Relaxed structures from a DFT study of B on C's site next to B on C's site in SiC (P63mc)

They can include metastable forms and reference structures, such as a clean host or a free molecule. Learned potentials proposed many of the starting structures, and made any amorphous part.

A periodic cell (B2C198Si200, charge +1, net moment 1 μB), relaxed in r2SCAN:
400
Lattice="15.3893 0 0 -7.6947 13.3275 0 0 0 20.1545" pbc="T T T"
Si 4.613 7.994 -0.002
Si 7.698 7.994 -0.002
B -2.969 5.39 1.839
B -0.109 5.39 1.839
C 3.074 0 1.887
C 6.155 0.01 1.889
C 9.237 0 1.887
C 1.528 2.641 1.887
C 10.783 2.641 1.887
C 13.85 2.591 1.891
C 4.611 2.668 1.888
C 7.7 2.668 1.888
C 3.042 5.336 1.885
C 6.155 5.334 1.886
C 9.268 5.336 1.885
C -4.624 8.026 1.889
C 1.546 8.026 1.889
C 4.613 7.99 1.89
C 7.698 7.99 1.89
C -1.539 8.069 1.883
C 6.155 10.65 1.888
C -3.085 10.683 1.887
C 0.007 10.683 1.887
C 3.082 10.664 1.887
C 9.229 10.664 1.887
C 4.615 13.303 1.888
C 7.696 13.303 1.888
Si 0.008 1.734 2.533
Si 12.303 1.734 2.533
Si 3.081 1.77 2.524
Si 6.155 1.784 2.521
Si 9.23 1.77 2.524
Si 4.609 4.437 2.527
Si 7.702 4.437 2.527
Si 3.066 7.117 2.526
Si 6.155 7.111 2.522
Si 9.245 7.117 2.526
Si -4.621 9.794 2.524
Si -1.539 9.826 2.528
Si 1.543 9.794 2.524
Si 4.615 9.769 2.521
Si 7.695 9.769 2.521
Si -6.154 12.433 2.523
Si 3.075 12.433 2.523
Si 6.155 12.421 2.523
Si -3.078 12.455 2.523
Si 0 12.455 2.523
Si -1.539 4.282 2.649
Si 1.532 4.389 2.565
Si 10.779 4.389 2.565
Si -3.068 7.195 2.56
Si -0.01 7.195 2.56
C 0 1.764 4.427
C 3.076 1.777 4.417
C 6.155 1.782 4.415
C 9.235 1.777 4.417
C 12.311 1.764 4.427
C 1.54 4.432 4.438
C 4.614 4.444 4.416
C 7.697 4.444 4.416
C 10.77 4.432 4.438
C 3.072 7.109 4.421
C 6.155 7.108 4.416
C 9.239 7.109 4.421
C -4.617 9.78 4.419
C -1.539 9.79 4.42
C 1.538 9.78 4.419
C 4.615 9.771 4.417
C 7.696 9.771 4.417
C -6.155 12.436 4.418
C -3.079 12.446 4.416
C 0 12.446 4.416
C 3.077 12.436 4.418
C 6.155 12.431 4.418
C -1.539 4.401 4.49
C -3.073 7.133 4.45
C -0.005 7.133 4.45
Si 6.155 0.004 5.044
Si 4.615 2.666 5.044
Si 7.696 2.666 5.044
Si 6.155 5.334 5.042
Si 4.616 7.996 5.043
Si 7.695 7.996 5.043
Si -3.081 10.669 5.047
Si 0.003 10.669 5.047
Si 3.08 10.66 5.045
Si 6.155 10.655 5.043
Si 9.231 10.66 5.045
Si -4.62 13.326 5.045
Si 1.541 13.326 5.045
Si 4.617 13.314 5.049
Si 7.694 13.314 5.049
Si 13.85 2.63 5.087
Si 1.536 2.653 5.058
Si 10.775 2.653 5.058
Si -3.08 5.34 5.059
Si 0.001 5.34 5.059
Si 3.079 5.335 5.05
Si 9.232 5.335 5.05
Si -4.619 8.006 5.058
Si -1.539 8.017 5.07
Si 1.541 8.006 5.058
C 3.076 0.001 6.931
C 6.155 0.003 6.929
C 9.235 0.001 6.931
C 1.537 2.662 6.938
C 4.616 2.666 6.929
C 7.695 2.666 6.929
C 10.774 2.662 6.938
C -3.079 5.334 6.94
C 0 5.334 6.94
C 3.077 5.332 6.933
C 6.155 5.331 6.928
C 9.234 5.332 6.933
C -4.62 8.001 6.94
C -1.539 8.006 6.948
C 1.542 8.001 6.94
C 4.617 7.996 6.93
C 7.694 7.996 6.93
C -6.157 10.661 6.931
C -3.079 10.666 6.932
C 0.001 10.666 6.932
C 3.078 10.661 6.931
C 6.155 10.659 6.931
C 4.617 13.322 6.935
C 7.694 13.322 6.935
C 13.85 2.651 6.956
Si 1.537 0.884 7.567
Si 4.616 0.889 7.562
Si 7.695 0.889 7.562
Si 10.774 0.884 7.567
Si 13.85 0.876 7.577
Si 0 3.552 7.571
Si 3.078 3.554 7.564
Si 6.155 3.555 7.561
Si 9.233 3.554 7.564
Si 12.311 3.552 7.571
Si -1.539 6.225 7.572
Si 1.541 6.223 7.569
Si 4.618 6.22 7.563
Si 7.693 6.22 7.563
Si 10.77 6.223 7.569
Si -3.081 8.891 7.571
Si 0.003 8.891 7.571
Si 3.081 8.886 7.567
Si 6.155 8.883 7.563
Si 9.23 8.886 7.567
Si 4.617 11.546 7.565
Si 7.694 11.546 7.565
Si -4.619 11.551 7.564
Si -1.539 11.554 7.563
Si 1.541 11.551 7.564
C 1.538 0.887 9.458
C 4.616 0.889 9.455
C 7.695 0.889 9.455
C 10.773 0.887 9.458
C 13.85 0.883 9.464
C 0 3.554 9.46
C 3.078 3.554 9.456
C 6.155 3.555 9.454
C 9.233 3.554 9.456
C 12.311 3.554 9.46
C -1.539 6.222 9.46
C 1.54 6.221 9.459
C 4.617 6.22 9.455
C 7.694 6.22 9.455
C 10.771 6.221 9.459
C -3.08 8.888 9.46
C 0.002 8.888 9.46
C 3.08 8.886 9.458
C 6.155 8.884 9.456
C 9.231 8.886 9.458
C 4.617 11.549 9.457
C 7.694 11.549 9.457
C -4.619 11.551 9.456
C -1.539 11.552 9.455
C 1.54 11.551 9.456
Si 3.078 0 10.08
Si 6.155 0.001 10.079
Si 9.233 0 10.08
Si -1.539 2.664 10.081
Si 1.54 2.665 10.08
Si 4.617 2.666 10.078
Si 7.694 2.666 10.078
Si 10.771 2.665 10.08
Si -3.079 5.333 10.081
Si 0.001 5.333 10.081
Si 3.079 5.332 10.079
Si 6.155 5.331 10.079
Si 9.232 5.332 10.079
Si -4.619 7.999 10.081
Si -1.539 8 10.08
Si 1.541 7.999 10.081
Si 4.618 7.997 10.081
Si 7.693 7.997 10.081
Si -6.157 10.662 10.081
Si -3.079 10.665 10.08
Si 0.001 10.665 10.08
Si 3.078 10.662 10.081
Si 6.155 10.66 10.081
Si 4.616 13.324 10.083
Si 7.695 13.324 10.083
C 3.078 0 11.966
C 6.155 0.001 11.966
C 9.233 0 11.966
C -1.539 2.664 11.965
C 1.54 2.664 11.964
C 4.617 2.666 11.965
C 7.694 2.666 11.965
C 10.771 2.664 11.964
C -3.079 5.332 11.964
C 0.001 5.332 11.964
C 3.079 5.331 11.965
C 6.155 5.331 11.965
C 9.232 5.331 11.965
C -4.618 7.998 11.966
C -1.539 7.999 11.965
C 1.54 7.998 11.966
C 4.617 7.996 11.967
C 7.694 7.997 11.967
C -6.156 10.662 11.967
C -3.079 10.665 11.965
C 0.001 10.665 11.965
C 3.078 10.662 11.967
C 6.155 10.661 11.968
C -7.694 13.325 11.968
C 4.616 13.325 11.968
Si 0.001 1.775 12.594
Si 3.079 1.777 12.595
Si 6.155 1.778 12.596
Si 9.232 1.777 12.595
Si 12.31 1.775 12.594
Si -1.539 4.442 12.591
Si 1.541 4.442 12.592
Si 4.618 4.442 12.595
Si 7.693 4.442 12.595
Si 10.77 4.442 12.592
Si -3.079 7.11 12.592
Si 0 7.11 12.592
Si 3.079 7.108 12.595
Si 6.155 7.108 12.597
Si 9.232 7.108 12.595
Si -4.617 9.776 12.595
Si -1.539 9.778 12.592
Si 1.539 9.776 12.595
Si 4.616 9.773 12.598
Si 7.694 9.773 12.598
Si -6.155 12.439 12.598
Si -3.078 12.441 12.596
Si -0.001 12.441 12.596
Si 3.077 12.439 12.598
Si 6.155 12.438 12.598
C 0.002 1.775 14.486
C 3.08 1.776 14.488
C 6.155 1.778 14.491
C 9.231 1.776 14.488
C 12.309 1.775 14.486
C -1.539 4.441 14.481
C 1.542 4.441 14.483
C 4.618 4.442 14.489
C 7.693 4.442 14.489
C 10.769 4.441 14.483
C -3.078 7.11 14.483
C 0 7.11 14.483
C 3.078 7.108 14.489
C 6.155 7.108 14.492
C 9.233 7.108 14.489
C -4.617 9.777 14.489
C -1.539 9.781 14.483
C 1.538 9.777 14.489
C 4.616 9.773 14.493
C 7.695 9.773 14.493
C -6.155 12.439 14.492
C -3.078 12.441 14.491
C -0.001 12.441 14.491
C 3.077 12.439 14.492
C 6.155 12.438 14.492
Si 0 -0.001 15.111
Si 3.078 0.001 15.113
Si 6.155 0.002 15.113
Si 9.233 0.001 15.113
Si 12.311 -0.001 15.111
Si 1.541 2.664 15.105
Si 4.617 2.666 15.112
Si 7.694 2.666 15.112
Si 10.77 2.664 15.105
Si 13.85 2.662 15.099
Si 0.002 5.329 15.097
Si 3.08 5.329 15.107
Si 6.155 5.331 15.113
Si 9.231 5.329 15.107
Si 12.309 5.329 15.097
Si -4.617 7.999 15.106
Si -1.539 8.005 15.096
Si 1.538 7.999 15.106
Si 4.616 7.996 15.114
Si 7.695 7.996 15.114
Si -6.156 10.662 15.113
Si -3.078 10.665 15.11
Si 0 10.665 15.11
Si 3.077 10.662 15.113
Si 6.155 10.661 15.114
C 3.078 0.001 17.003
C 6.155 0.003 17.004
C 9.233 0.001 17.003
C 1.542 2.662 16.992
C 4.617 2.666 17.003
C 7.694 2.666 17.003
C 10.769 2.662 16.992
C 13.85 2.659 16.982
C 0.003 5.329 16.98
C 3.08 5.329 16.994
C 6.155 5.331 17.005
C 9.231 5.329 16.994
C 12.308 5.329 16.98
C -4.617 8.002 16.992
C -1.539 8.014 16.976
C 1.538 8.002 16.992
C 4.616 7.995 17.004
C 7.695 7.995 17.004
C -6.156 10.662 17.003
C -3.078 10.667 17.001
C 0 10.667 17.001
C 3.077 10.662 17.003
C 6.155 10.66 17.004
C -7.695 13.326 17.002
C 4.616 13.326 17.002
Si 1.538 0.888 17.629
Si 4.616 0.89 17.632
Si 7.695 0.89 17.632
Si 10.773 0.888 17.629
Si 13.85 0.886 17.627
Si -0.002 3.545 17.605
Si 12.313 3.545 17.605
Si 3.076 3.554 17.626
Si 6.155 3.554 17.632
Si 9.235 3.554 17.626
Si -1.539 6.235 17.577
Si 1.543 6.224 17.609
Si 4.615 6.218 17.631
Si 7.696 6.218 17.631
Si 10.768 6.224 17.609
Si -3.078 8.889 17.623
Si 0 8.889 17.623
Si 3.077 8.885 17.63
Si 6.155 8.882 17.633
Si 9.234 8.885 17.63
Si 4.617 11.548 17.631
Si 7.694 11.548 17.631
Si -4.618 11.552 17.631
Si -1.539 11.554 17.631
Si 1.539 11.552 17.631
C -1.539 6.255 19.439
C 1.536 0.888 19.528
C 4.615 0.891 19.53
C 7.696 0.891 19.53
C 10.774 0.888 19.528
C 13.85 0.883 19.527
C -0.005 3.539 19.491
C 12.316 3.539 19.491
C 3.072 3.554 19.528
C 6.155 3.554 19.531
C 9.239 3.554 19.528
C 1.546 6.23 19.495
C 4.613 6.216 19.532
C 7.698 6.216 19.532
C 10.765 6.23 19.495
C -3.079 8.894 19.523
C 0.001 8.894 19.523
C 3.076 8.885 19.529
C 6.155 8.88 19.531
C 9.234 8.885 19.529
C 4.617 11.547 19.528
C 7.693 11.547 19.528
C -4.619 11.554 19.528
C -1.539 11.557 19.529
C 1.54 11.554 19.528
Si 3.076 0.002 20.149
Si 9.235 0.002 20.149
Si -1.539 2.666 20.139
Si 1.53 2.667 20.141
Si 4.613 2.668 20.148
Si 7.697 2.668 20.148
Si 10.781 2.667 20.141
Si -3.06 5.338 20.062
Si -0.019 5.338 20.062
Si 3.063 5.332 20.14
Si 6.155 5.33 20.147
Si 9.248 5.332 20.14
Si -4.611 7.999 20.147
Si -1.539 8.006 20.138
Si 1.533 7.999 20.147
Si -3.079 10.67 20.148
Si 0 10.67 20.148
Si 4.616 13.323 20.149
Si 7.694 13.323 20.149
Si 6.155 0.005 20.15
Si -6.155 10.662 20.15
Si 3.077 10.662 20.15
Si 6.155 10.657 20.152

A periodic cell (B2C198Si200), relaxed in r2SCAN:
400
Lattice="15.3893 0 0 -7.6947 13.3275 0 0 0 20.1545" pbc="T T T"
Si 9.227 -0.001 0
Si 12.304 0.004 -0.002
Si 10.77 2.672 0
Si 0.006 5.326 -0.001
Si 3.083 5.328 -0.001
Si 1.547 7.994 -0.001
B -4.502 8.069 1.847
B -3.084 10.526 1.847
C 3.047 0.005 1.89
C 9.222 -0.001 1.891
C 12.297 0.008 1.889
C 15.364 0.017 1.889
C 1.538 2.661 1.889
C 4.616 2.658 1.889
C 7.695 2.665 1.888
C 10.767 2.676 1.891
C 13.85 2.663 1.888
C -3.051 5.312 1.891
C 0.022 5.309 1.889
C 3.089 5.324 1.89
C 6.162 5.336 1.889
C 9.257 5.367 1.886
C -1.452 7.946 1.886
C 1.569 7.988 1.889
C 4.62 7.999 1.889
C 7.675 8.02 1.89
C 0.03 10.648 1.891
C 3.08 10.664 1.888
C 6.129 10.675 1.889
C 9.159 10.705 1.896
C -1.558 13.289 1.886
Si -0.007 1.784 2.521
Si 3.07 1.779 2.522
Si 6.144 1.768 2.525
Si 9.234 1.777 2.521
Si 12.306 1.784 2.52
Si -1.524 4.432 2.52
Si 1.551 4.432 2.521
Si 4.623 4.439 2.52
Si 7.696 4.457 2.525
Si 10.789 4.457 2.524
Si -2.995 7.089 2.547
Si 0.048 7.08 2.52
Si 3.093 7.102 2.521
Si 6.15 7.114 2.522
Si -1.481 9.711 2.547
Si 1.555 9.766 2.52
Si 4.607 9.777 2.521
Si 7.648 9.794 2.53
Si -0.004 12.417 2.524
Si 3.069 12.44 2.52
Si -6.197 12.469 2.53
Si 6.136 12.45 2.521
Si 9.198 7.162 2.559
Si -4.771 9.863 2.644
Si -3.143 12.442 2.559
C -0.003 1.78 4.418
C 3.077 1.774 4.418
C 6.155 1.773 4.416
C 9.233 1.777 4.416
C 12.309 1.781 4.417
C -1.533 4.441 4.419
C 1.546 4.437 4.417
C 4.623 4.439 4.416
C 7.698 4.445 4.416
C 10.777 4.45 4.42
C -3.053 7.103 4.449
C 0.017 7.098 4.42
C 3.086 7.104 4.417
C 6.157 7.11 4.418
C 9.224 7.115 4.438
C -1.522 9.754 4.449
C 1.544 9.769 4.419
C 4.613 9.775 4.418
C 7.681 9.782 4.427
C -6.169 12.447 4.427
C -3.089 12.444 4.438
C -0.004 12.431 4.42
C 3.073 12.439 4.417
C 6.147 12.444 4.419
C -4.657 9.797 4.488
Si 12.304 0.004 5.041
Si 15.377 0.008 5.047
Si -1.54 2.668 5.042
Si 1.538 2.664 5.042
Si 4.616 2.663 5.041
Si 7.696 2.664 5.038
Si 10.772 2.67 5.04
Si 0.008 5.326 5.043
Si 3.083 5.328 5.041
Si 6.158 5.333 5.041
Si 9.238 5.332 5.045
Si 1.547 7.992 5.043
Si 4.617 7.998 5.042
Si 3.075 10.662 5.042
Si 6.143 10.669 5.047
Si -1.538 13.324 5.045
Si 1.535 13.326 5.04
Si 3.067 0.002 5.055
Si -3.067 5.33 5.052
Si -4.607 7.992 5.051
Si -1.519 7.985 5.063
Si 7.687 8.005 5.055
Si -3.068 10.656 5.051
Si 0.006 10.653 5.052
Si 9.203 10.68 5.085
C 3.073 0 6.939
C 9.232 0.001 6.929
C 12.307 0.002 6.93
C 15.383 0.003 6.935
C 1.539 2.664 6.931
C 4.617 2.664 6.929
C 7.694 2.666 6.927
C 10.771 2.667 6.929
C 13.849 2.666 6.931
C -3.075 5.327 6.939
C 0.003 5.328 6.932
C 3.081 5.329 6.929
C 6.157 5.332 6.929
C 9.234 5.332 6.932
C -4.615 7.996 6.938
C -1.53 7.991 6.947
C 1.543 7.995 6.932
C 4.618 7.998 6.931
C 7.692 8.001 6.939
C -3.076 10.66 6.938
C 0.005 10.662 6.939
C 3.077 10.663 6.931
C 6.15 10.666 6.935
C -1.539 13.326 6.932
C 9.219 10.67 6.958
Si 1.534 0.889 7.566
Si 4.616 0.888 7.562
Si 7.694 0.889 7.56
Si 10.769 0.89 7.56
Si 13.845 0.891 7.563
Si 0 3.553 7.562
Si 3.078 3.553 7.56
Si 6.156 3.554 7.559
Si 9.233 3.554 7.56
Si 12.311 3.552 7.564
Si -1.535 6.215 7.568
Si 1.541 6.218 7.561
Si 4.618 6.22 7.56
Si 7.695 6.221 7.562
Si 10.775 6.218 7.565
Si -3.072 8.882 7.567
Si 0.006 8.884 7.568
Si 3.079 8.886 7.562
Si 6.152 8.889 7.566
Si 9.233 8.886 7.568
Si -1.536 11.549 7.565
Si -4.618 11.551 7.568
Si 1.54 11.552 7.564
Si 4.612 11.554 7.563
Si 7.683 11.557 7.575
C 1.536 0.889 9.458
C 4.616 0.889 9.455
C 7.694 0.889 9.454
C 10.771 0.89 9.455
C 13.847 0.889 9.457
C 0 3.552 9.456
C 3.078 3.553 9.455
C 6.156 3.554 9.454
C 9.233 3.554 9.454
C 12.31 3.552 9.458
C -1.537 6.216 9.46
C 1.54 6.219 9.455
C 4.617 6.22 9.455
C 7.694 6.22 9.455
C 10.773 6.218 9.458
C -3.076 8.884 9.459
C 0.004 8.885 9.46
C 3.079 8.886 9.456
C 6.154 8.887 9.458
C 9.233 8.885 9.459
C -4.617 11.551 9.459
C -1.538 11.551 9.458
C 1.54 11.552 9.458
C 4.614 11.553 9.457
C 7.689 11.554 9.465
Si 3.077 0.001 10.079
Si 6.156 0.001 10.078
Si 9.233 0.001 10.079
Si 12.309 0.001 10.08
Si 15.386 0.003 10.083
Si -1.54 2.665 10.08
Si 1.538 2.666 10.079
Si 4.617 2.666 10.077
Si 7.694 2.666 10.077
Si 10.771 2.665 10.079
Si -3.077 5.329 10.08
Si 0.002 5.329 10.079
Si 3.079 5.331 10.078
Si 6.156 5.331 10.077
Si 9.233 5.33 10.078
Si -4.616 7.996 10.079
Si -1.536 7.995 10.079
Si 1.542 7.996 10.079
Si 4.616 7.997 10.079
Si 7.693 7.997 10.079
Si -3.077 10.662 10.079
Si 0.002 10.662 10.08
Si 3.078 10.663 10.08
Si 6.152 10.664 10.083
Si 9.231 10.663 10.08
C -0.002 0.002 11.969
C 3.077 0.001 11.965
C 6.156 0.001 11.965
C 9.233 0.001 11.967
C 12.31 0.001 11.968
C -1.539 2.665 11.968
C 1.539 2.666 11.967
C 4.617 2.666 11.965
C 7.695 2.666 11.965
C 10.772 2.665 11.967
C -3.078 5.33 11.966
C 0.002 5.329 11.965
C 3.079 5.33 11.966
C 6.155 5.331 11.965
C 9.233 5.33 11.965
C -4.617 7.996 11.964
C -1.537 7.995 11.965
C 1.542 7.996 11.965
C 4.617 7.997 11.967
C 7.693 7.997 11.965
C -6.158 10.663 11.965
C -3.077 10.663 11.964
C 0.001 10.663 11.966
C 3.078 10.662 11.968
C 6.153 10.663 11.969
Si 0 1.778 12.598
Si 3.078 1.778 12.595
Si 6.156 1.778 12.595
Si 9.233 1.777 12.598
Si 12.311 1.778 12.598
Si -1.538 4.442 12.596
Si 1.54 4.442 12.597
Si 4.617 4.442 12.597
Si 7.694 4.442 12.595
Si 10.772 4.442 12.596
Si -3.077 7.107 12.593
Si 0.004 7.106 12.593
Si 3.079 7.107 12.597
Si 6.155 7.107 12.595
Si 9.232 7.107 12.592
Si -4.618 9.774 12.592
Si -1.538 9.773 12.593
Si 1.54 9.773 12.596
Si 4.616 9.773 12.598
Si 7.692 9.774 12.594
Si -6.157 12.441 12.594
Si -3.078 12.441 12.592
Si 0 12.439 12.596
Si 3.077 12.439 12.598
Si 6.154 12.44 12.599
C 0 1.778 14.493
C 3.078 1.779 14.489
C 6.156 1.779 14.49
C 9.233 1.777 14.493
C 12.311 1.778 14.493
C -1.536 4.442 14.489
C 1.541 4.442 14.491
C 4.618 4.442 14.492
C 7.693 4.442 14.49
C 10.772 4.443 14.49
C -3.076 7.107 14.484
C 0.007 7.104 14.483
C 3.08 7.106 14.491
C 6.154 7.107 14.489
C 9.231 7.107 14.484
C -4.619 9.775 14.482
C -1.537 9.773 14.484
C 1.541 9.772 14.489
C 4.616 9.773 14.493
C 7.691 9.773 14.486
C -6.157 12.442 14.486
C -3.078 12.442 14.484
C 0 12.439 14.49
C 3.077 12.439 14.493
C 6.154 12.44 14.493
Si -0.001 0.001 15.114
Si 3.077 0.003 15.108
Si 6.155 0.002 15.109
Si 9.232 0 15.115
Si 12.31 0.001 15.116
Si -1.539 2.666 15.115
Si 1.54 2.666 15.115
Si 4.617 2.666 15.114
Si 7.694 2.666 15.115
Si 10.772 2.667 15.115
Si -3.075 5.331 15.108
Si 0.003 5.33 15.112
Si 3.079 5.33 15.115
Si 6.156 5.331 15.114
Si 9.232 5.331 15.109
Si -1.531 7.992 15.099
Si 1.541 7.995 15.112
Si 4.617 7.996 15.115
Si 7.692 7.996 15.108
Si 10.77 7.996 15.1
Si -3.078 10.664 15.1
Si 0.002 10.66 15.108
Si 3.077 10.662 15.115
Si 6.154 10.662 15.114
Si 9.231 10.664 15.103
C 3.076 0.004 16.993
C 6.155 0.003 16.995
C 9.231 0 17.005
C 12.308 0.002 17.004
C 15.387 0.002 17.003
C -1.539 2.666 17.003
C 1.54 2.665 17.004
C 4.617 2.665 17.004
C 7.694 2.666 17.005
C 10.771 2.667 17.005
C -3.073 5.329 16.993
C 0.004 5.328 17.001
C 3.08 5.33 17.005
C 6.157 5.331 17.004
C 9.231 5.331 16.995
C -1.524 7.988 16.976
C 1.544 7.994 17.001
C 4.618 7.996 17.004
C 7.691 7.996 16.993
C 10.77 7.995 16.982
C -3.078 10.665 16.982
C 0.004 10.659 16.993
C 3.077 10.662 17.003
C 6.153 10.663 17.003
C 9.227 10.666 16.984
Si 1.538 0.888 17.632
Si 4.615 0.886 17.63
Si 7.691 0.888 17.634
Si 10.769 0.891 17.635
Si 13.848 0.89 17.633
Si 0.001 3.553 17.633
Si 3.078 3.553 17.634
Si 6.155 3.554 17.634
Si 9.233 3.557 17.634
Si 12.312 3.556 17.633
Si -1.535 6.218 17.627
Si 1.542 6.218 17.634
Si 4.618 6.22 17.634
Si 7.696 6.223 17.63
Si 10.776 6.215 17.613
Si -3.062 8.876 17.584
Si 0.004 8.882 17.627
Si 3.079 8.885 17.633
Si 6.156 8.887 17.632
Si 9.228 8.892 17.611
Si -1.534 11.55 17.613
Si 1.537 11.55 17.633
Si -4.625 11.552 17.611
Si 4.614 11.552 17.633
Si 7.692 11.552 17.63
C -3.045 8.866 19.442
C 1.535 0.887 19.529
C 4.612 0.883 19.529
C 7.687 0.887 19.533
C 10.765 0.893 19.532
C 13.844 0.891 19.529
C 0.001 3.55 19.529
C 3.079 3.551 19.531
C 6.154 3.555 19.532
C 9.231 3.561 19.533
C 12.311 3.556 19.53
C -1.53 6.213 19.524
C 1.545 6.216 19.53
C 4.62 6.22 19.531
C 7.697 6.227 19.529
C 10.778 6.211 19.498
C 0.01 8.881 19.524
C 3.082 8.886 19.529
C 6.155 8.889 19.529
C 9.224 8.898 19.495
C -1.529 11.55 19.498
C 1.537 11.55 19.53
C -4.633 11.553 19.495
C 4.611 11.555 19.529
C 7.688 11.555 19.528
Si 7.693 2.667 20.15
Si 9.243 5.348 20.144
Si -4.6 8.013 20.071
Si -1.529 7.991 20.147
Si 7.7 8.008 20.145
Si -3.084 10.639 20.071
Si 9.23 10.664 20.144
Si -4.623 13.317 20.145
Si -1.549 13.311 20.144
Si 15.382 0.003 20.151
Si -1.541 2.667 20.152
Si 1.539 2.662 20.152
Si 4.616 2.661 20.151
Si -3.073 5.337 20.152
Si 6.16 5.334 20.151
Si 4.62 7.998 20.152
Si -0.003 10.655 20.152
Si 3.076 10.663 20.152
Si 6.149 10.667 20.151
